Relaxed crystal structures

TaMn2AlC2 (P63/mmc), relaxed in r2SCAN:
{"group": "P6_3/mmc", "cell": {"a": 3.001, "c": 17.562}, "sites": [["Ta", "2a", 0, 0, 0], ["Mn", "4f", "1/3", "2/3", 0.1316], ["Al", "2b", 0, 0, 0.25], ["C", "4f", "2/3", "1/3", 0.0781]]}

Ta2Mn4Al3C3 (Cmcm), relaxed in r2SCAN:
{"group": "Cmcm", "cell": {"a": 8.913, "b": 5.13, "c": 12.499}, "sites": [["Ta", "8f", 0, 0.3312, 0.1088], ["Mn", "16h", 0.333, 0.3322, 0.0799], ["Al", "4c", 0, 0.8041, 0.25], ["Al", "8g", 0.2648, 0.5972, 0.25], ["C", "4a", 0, 0, 0], ["C", "8e", 0.3355, 0, 0]]}

TaCr2AlC2 (P63/mmc), relaxed in r2SCAN:
{"group": "P6_3/mmc", "cell": {"a": 3.027, "c": 17.855}, "sites": [["Ta", "2a", 0, 0, 0], ["Cr", "4f", "1/3", "2/3", 0.1311], ["Al", "2b", 0, 0, 0.25], ["C", "4f", "2/3", "1/3", 0.0768]]}

TaCr2AlC2 (P63/mmc), relaxed in PBEsol:
{"group": "P6_3/mmc", "cell": {"a": 2.956, "c": 17.692}, "sites": [["Ta", "2a", 0, 0, 0], ["Cr", "4f", "1/3", "2/3", 0.1333], ["Al", "2b", 0, 0, 0.25], ["C", "4f", "2/3", "1/3", 0.0776]]}

TaFe2AlC2 (P63/mmc), relaxed in r2SCAN:
{"group": "P6_3/mmc", "cell": {"a": 3.004, "c": 16.914}, "sites": [["Ta", "2a", 0, 0, 0], ["Fe", "4f", "1/3", "2/3", 0.131], ["Al", "2b", 0, 0, 0.25], ["C", "4f", "2/3", "1/3", 0.0821]]}

TaMn2GeC2 (P63/mmc), relaxed in r2SCAN:
{"group": "P6_3/mmc", "cell": {"a": 3.099, "c": 16.901}, "sites": [["Ta", "2a", 0, 0, 0], ["Mn", "4f", "1/3", "2/3", 0.1387], ["Ge", "2b", 0, 0, 0.25], ["C", "4f", "2/3", "1/3", 0.0772]]}

TaCr2C2P (P63/mmc), relaxed in r2SCAN:
{"group": "P6_3/mmc", "cell": {"a": 3.13, "c": 15.848}, "sites": [["Ta", "2a", 0, 0, 0], ["Cr", "4f", "1/3", "2/3", 0.1456], ["P", "2b", 0, 0, 0.25], ["C", "4f", "2/3", "1/3", 0.0825]]}

TaCr2C2P (P63/mmc), relaxed in PBEsol:
{"group": "P6_3/mmc", "cell": {"a": 3.019, "c": 15.952}, "sites": [["Ta", "2a", 0, 0, 0], ["Cr", "4f", "1/3", "2/3", 0.1467], ["P", "2b", 0, 0, 0.25], ["C", "4f", "2/3", "1/3", 0.0837]]}

TaMn2C2 (R-3m), relaxed in r2SCAN:
{"group": "R-3m", "cell": {"a": 3.031, "c": 20.422}, "sites": [["Ta", "3a", 0, 0, 0], ["Mn", "6c", 0, 0, 0.2204], ["C", "6c", 0, 0, 0.4002]]}

TaMn2C2 (R-3m), relaxed in PBEsol:
{"group": "R-3m", "cell": {"a": 2.999, "c": 19.88}, "sites": [["Ta", "3a", 0, 0, 0], ["Mn", "6c", 0, 0, 0.2208], ["C", "6c", 0, 0, 0.4034]]}

Ta2Cr4SiC4P (Pmma), relaxed in r2SCAN:
{"group": "Pmma", "cell": {"a": 16.349, "b": 3.089, "c": 5.345}, "sites": [["Ta", "2a", 0, 0, 0], ["Ta", "2d", 0, 0.5, 0.5], ["P", "2e", 0.25, 0, 0.0028], ["Si", "2f", 0.25, 0.5, 0.4929], ["Cr", "4i", 0.1399, 0, 0.335], ["Cr", "4j", 0.1428, 0.5, 0.8328], ["C", "4i", 0.0817, 0, 0.6669], ["C", "4j", 0.0815, 0.5, 0.1665]]}

TaCrMnC2P (P63mc), relaxed in r2SCAN:
{"group": "P6_3mc", "cell": {"a": 3.136, "c": 15.654}, "sites": [["Ta", "2a", 0, 0, 0], ["P", "2a", 0, 0, 0.2561], ["Cr", "2b", "1/3", "2/3", 0.1468], ["Mn", "2b", "1/3", "2/3", 0.3526], ["C", "2b", "2/3", "1/3", 0.0848], ["C", "2b", "2/3", "1/3", 0.4194]]}

TaMn2SiC2 (P63/mmc), relaxed in r2SCAN:
{"group": "P6_3/mmc", "cell": {"a": 3.077, "c": 16.435}, "sites": [["Ta", "2a", 0, 0, 0], ["Mn", "4f", "1/3", "2/3", 0.1434], ["Si", "2b", 0, 0, 0.25], ["C", "4f", "2/3", "1/3", 0.0796]]}
